Relaxed structures from a DFT study of a Ge dangling bond (backed by two O and one Ge) near the interface of GeO2 on Ge(001) (model 2)

They can include metastable forms and reference structures, such as a clean host or a free molecule. Learned potentials proposed many of the starting structures, and made any amorphous part.

A reaction's end (FGe124H3O64), relaxed in HSE06:
192
Lattice="11.3532 0 0 0 11.3532 0 -0.3471 0.6245 28.2975" pbc="T T T"
O 11.115 2.522 0.094
Ge 4.579 4.325 0.111
Ge 7.651 1.683 0.188
O 6.226 8.18 0.16
O 0.666 8.37 0.205
O 3.992 9.811 0.353
O 9.85 10.161 0.9
O 9.541 4.509 1.043
Ge 2.901 5.694 1.422
Ge 5.207 8.97 1.351
Ge 11.065 9.018 1.55
Ge 5.867 2.833 1.556
Ge 8.401 5.727 1.649
Ge 8.705 11.344 1.63
Ge 2.25 0.76 1.762
Ge 0.38 2.441 1.759
Ge 4.113 7.285 2.845
Ge 6.902 10.157 2.819
Ge 1.37 4.412 2.853
Ge 9.807 7.32 2.86
Ge 4.195 1.65 2.962
Ge 1.287 10.229 3.008
Ge 9.918 1.505 3.123
Ge 6.969 4.394 3.08
Ge 11.257 5.86 4.242
Ge 2.712 8.697 4.303
Ge 8.317 8.691 4.269
Ge 5.573 0.183 4.35
Ge 8.454 2.997 4.417
Ge 2.804 3.108 4.375
Ge 5.539 5.916 4.358
Ge 11.262 0.132 4.572
Ge 1.287 7.274 5.728
Ge 4.158 10.094 5.75
Ge 1.39 1.638 5.8
Ge 6.986 1.594 5.794
Ge 4.15 4.508 5.822
Ge 9.889 4.451 5.757
Ge 6.998 7.285 5.774
Ge 9.739 10.055 5.798
Ge 2.769 0.184 7.185
Ge 8.387 0.166 7.212
Ge -0.056 3.039 7.198
Ge 5.576 3.048 7.189
Ge 2.703 5.895 7.206
Ge 8.436 5.854 7.161
Ge 5.575 8.697 7.189
Ge 11.2 8.655 7.176
Ge 4.162 1.615 8.611
Ge 9.845 1.599 8.587
Ge 1.321 4.451 8.647
Ge 7.009 4.455 8.595
Ge 9.827 7.241 8.631
Ge 4.156 7.285 8.612
Ge 1.291 10.121 8.551
Ge 6.978 10.118 8.633
Ge 8.427 3.03 9.99
Ge 5.576 5.85 10.032
Ge 2.716 8.722 9.965
Ge 8.392 8.665 10.022
Ge -0.092 11.536 10.017
Ge 5.578 11.57 10.025
Ge 2.745 3.023 10.052
Ge -0.107 5.843 10.064
Ge 6.992 1.659 11.424
Ge 1.351 7.294 11.408
Ge 4.128 10.137 11.375
Ge 9.834 10.08 11.406
Ge 1.316 1.603 11.473
Ge 4.174 4.432 11.488
Ge 9.813 4.412 11.462
Ge 6.967 7.275 11.476
Ge 8.371 11.51 12.744
Ge -0.079 8.665 12.823
Ge 5.483 8.719 12.818
Ge 2.782 11.533 12.847
Ge -0.113 3.02 12.898
Ge 5.604 3.037 12.94
Ge 8.39 5.827 12.878
Ge 2.765 5.909 12.856
Ge 9.764 1.506 14.189
Ge 9.907 7.199 14.24
Ge 1.389 10.052 14.21
Ge 6.911 10.165 14.164
Ge 4.208 1.539 14.324
Ge 1.331 4.52 14.255
Ge 6.987 4.484 14.417
Ge 4.126 7.337 14.353
Ge 8.265 8.575 15.373
Ge 2.8 3.096 15.548
Ge -0.03 11.505 15.492
Ge 8.402 2.923 15.638
Ge -0.097 5.841 15.8
Ge 5.864 6.299 15.781
Ge 2.674 8.689 15.816
Ge 5.592 11.435 15.817
O 7.147 7.449 16.14
H 3.652 3.949 16.497
Ge 1.211 1.773 16.762
O 8.84 9.464 16.772
Ge 10.118 3.993 16.965
Ge 7.008 1.617 17.131
Ge 10.413 10.087 17.232
Ge 1.061 7.447 17.298
Ge 4.034 10.108 17.284
O 0.049 2.898 17.506
O 5.271 6.2 17.453
O -0.015 8.734 17.874
O 5.957 2.696 18.094
Ge 2.593 0.558 18.35
O 9.251 4.289 18.466
O 4.556 8.888 18.487
O 9.965 11.2 18.519
Ge 8.3 11.695 18.746
O 1.66 6.623 18.751
Ge 5.299 7.335 18.8
O 7.246 10.315 18.93
O 3.34 2.048 18.997
Ge 4.974 2.364 19.503
O 1.586 11.042 19.494
O 6.785 7.715 19.653
O 4.412 6.37 19.967
Ge 9.873 4.241 20.09
O 5.432 0.834 20.197
F 8.341 1.091 20.305
O 10.791 5.722 20.295
Ge 1.176 5.915 20.284
Ge 7.274 9.258 20.304
O 10.881 2.863 20.45
O 1.886 4.317 20.554
O 5.141 3.617 20.674
O 8.868 9.126 20.963
O 8.46 4.032 21.059
Ge 5.026 5.271 21.174
Ge 1.131 11.281 21.157
Ge 0.975 3.064 21.399
O 10.797 11.06 21.427
O 1.74 1.518 21.571
O 1.605 6.913 21.648
O 6.352 9.995 21.605
Ge 5.728 11.606 21.805
O 6.519 5.816 21.87
O 1.906 9.994 22.005
Ge 9.738 9.958 22.237
Ge 7.885 4.907 22.433
O 4.015 8.286 22.395
O 3.872 5.377 22.472
O 6.498 1.523 22.683
Ge 3.004 6.864 22.688
O 4.292 11.291 22.736
O 9.215 5.913 22.916
Ge 3.377 9.839 22.885
O 0.528 3.601 22.992
O 10.369 8.602 23.127
O 8.776 10.945 23.311
O 7.455 3.91 23.783
Ge 9.346 7.378 23.829
O 7.697 7.956 24.006
Ge 6.725 2.388 24.169
O 0.647 11.059 24.254
O 2.659 6.936 24.401
H 1.365 10.428 24.43
O 2.966 9.716 24.598
Ge 0.926 3.289 24.654
O 2.577 2.737 24.764
Ge 8.468 11.23 25.001
O 5.345 2.798 25.142
O 7.84 1.498 25.164
O 10.221 7.085 25.29
O 0.686 4.825 25.402
Ge 3.364 8.194 25.395
O 5.112 8.157 25.397
Ge 6.823 8.5 25.419
O -0.094 2.125 25.456
O 7.168 10.207 25.584
Ge 0.125 11.768 25.746
Ge 3.825 2.749 25.968
O 9.859 11.148 26.058
Ge 10.765 5.705 26.175
O 9.376 4.709 26.551
O 7.525 7.569 26.715
O 2.538 8.137 26.911
O 3.825 1.309 26.969
O 3.534 4.13 27.004
O 1.263 11.361 27.014
H 6.638 1.819 27.212
O 0.15 6.375 27.595
O 5.343 6.112 27.687
Ge 2.679 11.791 27.986
Ge 9.18 3.879 28.082
Ge 1.309 7.599 28.07
Ge 6.614 7.233 28.165
